Relaxed crystal structures

KZn4As3 (P4/mmm), relaxed in r2SCAN:
{"group": "P4/mmm", "cell": {"a": 4.126, "c": 10.232}, "sites": [["K", "1a", 0, 0, 0], ["Zn", "4i", 0, 0.5, 0.339], ["As", "1b", 0, 0, 0.5], ["As", "2h", 0.5, 0.5, 0.2033]]}

BaZn4SiAs2 (P4/mmm), relaxed in r2SCAN:
{"group": "P4/mmm", "cell": {"a": 4.155, "c": 9.563}, "sites": [["Ba", "1a", 0, 0, 0], ["Zn", "4i", 0, 0.5, 0.3512], ["Si", "1b", 0, 0, 0.5], ["As", "2h", 0.5, 0.5, 0.194]]}

BaMoAl4Ge2 (P4/mmm), relaxed in r2SCAN:
{"group": "P4/mmm", "cell": {"a": 4.237, "c": 9.183}, "sites": [["Ba", "1a", 0, 0, 0], ["Al", "4i", 0, 0.5, 0.325], ["Mo", "1b", 0, 0, 0.5], ["Ge", "2h", 0.5, 0.5, 0.1473]]}

BaCuAl4Ge2 (P4/mmm), relaxed in r2SCAN:
{"group": "P4/mmm", "cell": {"a": 4.102, "c": 9.799}, "sites": [["Ba", "1a", 0, 0, 0], ["Al", "4i", 0, 0.5, 0.3564], ["Cu", "1b", 0, 0, 0.5], ["Ge", "2h", 0.5, 0.5, 0.1945]]}

SrCu4Sb3 (P4/mmm), relaxed in r2SCAN:
{"group": "P4/mmm", "cell": {"a": 4.521, "c": 8.203}, "sites": [["Sr", "1a", 0, 0, 0], ["Cu", "4i", 0, 0.5, 0.333], ["Sb", "1b", 0, 0, 0.5], ["Sb", "2h", 0.5, 0.5, 0.1762]]}
